Relaxed surfaces of Sc5Pb3 (P63/mcm)

Miller indices refer to the conventional cell with roughly a = 8.5 Å, c = 6.2 Å. A slab's termination, or an adsorbate's site, needn't be the most stable one. Unless it was free, the lattice is the bulk crystal's, which may come from another functional.

A (0001) slab (12 Pb and 20 Sc atoms, net moment 6 μB), relaxed in r2SCAN:
32
Lattice="8.5093 0 0 -4.2547 7.3693 0 0 0 27.2766" pbc="T T F"
Sc 0 4.913 7.624
Pb 3.351 0.032 8.811
Pb 6.806 2.886 8.811
Pb 2.607 4.451 8.811
Sc 0.988 1.726 9.267
Sc -3.254 5.651 9.267
Sc 2.266 7.362 9.267
Sc 4.255 2.456 10.331
Sc 0 4.913 10.517
Pb 5.149 0.023 12.085
Sc -1.003 1.756 12.132
Pb 1.7 2.899 12.085
Pb 5.915 4.447 12.085
Sc 3.236 5.623 12.132
Sc -2.233 7.36 12.132
Sc 4.255 2.456 13.63
Sc 0 4.913 13.647
Sc 6.487 0.009 15.144
Sc 1.019 1.747 15.144
Sc 5.258 5.614 15.144
Pb -1.66 2.922 15.192
Pb 2.554 4.47 15.192
Pb -0.894 7.346 15.192
Sc 4.255 2.456 16.76
Sc 0 4.913 16.946
Sc 1.988 0.007 18.01
Sc 7.509 1.718 18.01
Sc 3.267 5.644 18.01
Pb 1.648 2.918 18.465
Pb -2.551 4.483 18.465
Pb 0.903 7.337 18.465
Sc 4.255 2.456 19.653

A (0001) slab (12 Pb and 20 Sc atoms, net moment 6.1 μB), relaxed in r2SCAN with the first 16 atoms held:
32
Lattice="8.5093 0 0 -4.2547 7.3693 0 0 0 25.7295" pbc="T T F"
Pb 3.342 0 10.544
Sc 6.499 0 10.544
Sc 1.005 1.741 10.544
Pb -1.671 2.894 10.544
Pb 2.584 4.475 10.544
Sc -3.25 5.629 10.544
Sc 4.255 2.456 12.091
Sc 0 4.913 12.091
Sc 2.01 0 13.638
Pb 5.168 0 13.638
Sc -1.005 1.741 13.638
Pb 1.671 2.894 13.638
Pb -2.584 4.475 13.638
Sc 3.25 5.629 13.638
Sc 4.255 2.456 15.185
Sc 0 4.913 15.185
Pb 5.203 0 7.394
Pb 1.653 2.863 7.394
Pb -2.602 4.506 7.394
Sc 2.092 0 7.686
Sc -1.046 1.811 7.686
Sc 3.209 5.558 7.686
Sc 4.255 2.456 8.796
Sc 0 4.913 8.796
Sc 6.54 0 16.447
Sc 0.984 1.705 16.447
Sc -3.27 5.664 16.447
Pb 3.349 0 16.933
Pb -1.675 2.901 16.933
Pb 2.58 4.469 16.933
Sc 4.255 2.456 18.132
Sc 0 4.913 18.132

A (10-12) slab (24 Pb and 40 Sc atoms, net moment 11.6 μB), relaxed in r2SCAN:
64
Lattice="8.5093 0 0 0 15.9851 0 0 0 25.6994" pbc="T T F"
Pb 1.557 5.548 7.381
Pb 2.698 13.541 7.381
Sc 4.14 -0.001 8.042
Sc 0.115 7.991 8.042
Pb 5.115 2.861 8.325
Sc 7.592 4.435 8.34
Pb 7.649 10.854 8.325
Sc 5.172 12.427 8.34
Sc 1.998 3.07 8.842
Sc 2.257 11.062 8.842
Sc 4.117 5.673 8.883
Sc 0.138 13.666 8.883
Sc 7.476 1.471 9.547
Sc 5.288 9.463 9.547
Pb 1.631 0.275 9.603
Pb 2.623 8.267 9.603
Pb 6.744 6.817 10.043
Pb 6.02 14.81 10.043
Sc 0.989 5.807 10.763
Sc 3.265 13.8 10.763
Sc 4.263 1.307 10.901
Sc 8.501 9.3 10.901
Pb 3.342 4.183 11.44
Pb 0.913 12.176 11.44
Sc 6.455 4.204 11.498
Sc 6.309 12.197 11.498
Sc 4.276 7.059 11.846
Sc 8.488 15.051 11.846
Sc 0.994 2.586 12.14
Sc 3.261 10.579 12.14
Pb 6.817 1.519 12.609
Pb 5.947 9.511 12.609
Pb 2.563 0.072 13.091
Pb 1.692 8.064 13.091
Sc 7.516 6.997 13.559
Sc 5.248 14.989 13.559
Sc 4.234 2.524 13.854
Sc 0.021 10.517 13.854
Sc 2.054 5.379 14.202
Sc 2.2 13.371 14.202
Pb 5.167 5.399 14.259
Pb 7.597 13.392 14.259
Sc 0.009 0.283 14.798
Sc 4.246 8.275 14.798
Sc 7.52 3.775 14.936
Sc 5.244 11.768 14.936
Pb 1.765 2.765 15.656
Pb 2.49 10.758 15.656
Pb 5.886 1.315 16.096
Pb 6.878 9.308 16.096
Sc 3.221 0.12 16.153
Sc 1.034 8.112 16.153
Sc 4.392 3.909 16.817
Sc 8.372 11.902 16.817
Sc 6.511 6.513 16.857
Sc 6.253 14.506 16.857
Sc 0.918 5.148 17.359
Pb 3.394 6.722 17.375
Sc 3.337 13.141 17.359
Pb 0.86 14.714 17.375
Sc 8.395 1.592 17.657
Sc 4.369 9.584 17.657
Pb 6.952 4.034 18.319
Pb 5.812 12.027 18.319

A (11-22) slab (30 Pb and 50 Sc atoms, net moment 17 μB), relaxed in r2SCAN:
80
Lattice="10.5216 0 0 0 14.7386 0 0 0 26.3382" pbc="T T F"
Pb 7.317 0 7.417
Pb 6.462 4.529 7.741
Pb 6.462 10.21 7.741
Sc 2.106 1.777 7.937
Sc 2.106 12.961 7.937
Sc 8.651 2.602 8.054
Sc 8.651 12.137 8.054
Pb 0.577 4.459 8.199
Sc 3.535 4.771 8.151
Sc 3.535 9.967 8.151
Pb 0.577 10.279 8.199
Sc 6.376 7.369 8.342
Pb 10.355 0 8.592
Sc 0.808 7.369 8.705
Sc 5.432 1.771 8.898
Sc 5.432 12.967 8.898
Pb 3.695 7.369 9.702
Sc 8.95 5.512 10.009
Sc 8.95 9.227 10.009
Sc 0.189 2.432 10.547
Pb 3.24 2.908 10.506
Pb 3.24 11.831 10.506
Sc 0.189 12.306 10.547
Sc 5.451 4.972 10.645
Sc 5.451 9.767 10.645
Sc 3.001 0 10.707
Sc 7.944 0 10.654
Pb 7.684 2.884 10.93
Pb 7.684 11.854 10.93
Sc 1.939 5.605 11.343
Sc 1.939 9.134 11.343
Pb 7.144 7.369 11.404
Pb 0.36 0 12.368
Sc 5.57 1.726 12.569
Sc 5.57 13.012 12.569
Pb 10.267 4.46 12.871
Pb 10.267 10.278 12.871
Sc 9.985 7.369 13.005
Sc 2.019 2.437 13.169
Sc 7.279 4.894 13.169
Sc 7.279 9.844 13.169
Sc 2.019 12.301 13.169
Sc 4.574 7.369 13.333
Pb 4.292 4.46 13.467
Pb 4.292 10.278 13.467
Sc 8.988 1.726 13.769
Sc 8.988 13.012 13.769
Pb 3.678 0 13.97
Pb 7.415 7.369 14.934
Sc 2.098 5.605 14.995
Sc 2.098 9.134 14.995
Pb 6.874 2.884 15.408
Pb 6.874 11.854 15.408
Sc 1.036 0 15.631
Sc 6.614 0 15.684
Sc 9.107 4.972 15.693
Sc 9.107 9.767 15.693
Sc 3.849 2.432 15.791
Pb 0.797 2.908 15.832
Pb 0.797 11.831 15.832
Sc 3.849 12.306 15.791
Sc 5.608 5.512 16.329
Sc 5.608 9.227 16.329
Pb 0.342 7.369 16.636
Sc 9.126 1.771 17.44
Sc 9.126 12.967 17.44
Sc 3.229 7.369 17.633
Pb 4.204 0 17.746
Sc 8.182 7.369 17.996
Pb 3.46 4.459 18.139
Pb 3.46 10.279 18.139
Sc 0.502 4.771 18.188
Sc 0.502 9.967 18.188
Sc 5.908 2.602 18.284
Sc 5.908 12.137 18.284
Sc 1.931 1.777 18.401
Sc 1.931 12.961 18.401
Pb 8.097 4.529 18.597
Pb 8.097 10.21 18.597
Pb 7.241 0 18.922

A (10-10) slab (12 Pb and 20 Sc atoms, net moment 3 μB), relaxed in r2SCAN:
32
Lattice="6.1883 0 0 0 8.5093 0 0 0 28.0575" pbc="T T F"
Pb 1.547 2.486 7.358
Pb 4.641 6.023 7.358
Sc 0 0 7.962
Sc 3.094 0 7.962
Sc 4.641 3.267 8.503
Sc 1.547 5.242 8.503
Sc 1.547 2.277 10.303
Sc 4.641 6.233 10.303
Pb 4.641 0.942 10.376
Pb 1.547 7.568 10.376
Sc 4.641 3.258 12.095
Sc 1.547 5.251 12.095
Sc 0 0 12.798
Sc 3.094 0 12.798
Pb 1.547 2.579 13.235
Pb 4.641 5.93 13.235
Pb 4.641 1.676 14.823
Pb 1.547 6.834 14.823
Sc 0 4.255 15.26
Sc 3.094 4.255 15.26
Sc 1.547 0.997 15.963
Sc 4.641 7.513 15.963
Pb 1.547 3.313 17.681
Pb 4.641 5.196 17.681
Sc 4.641 1.978 17.755
Sc 1.547 6.531 17.755
Sc 1.547 0.987 19.555
Sc 4.641 7.522 19.555
Sc 0 4.255 20.095
Sc 3.094 4.255 20.095
Pb 4.641 1.769 20.699
Pb 1.547 6.741 20.699
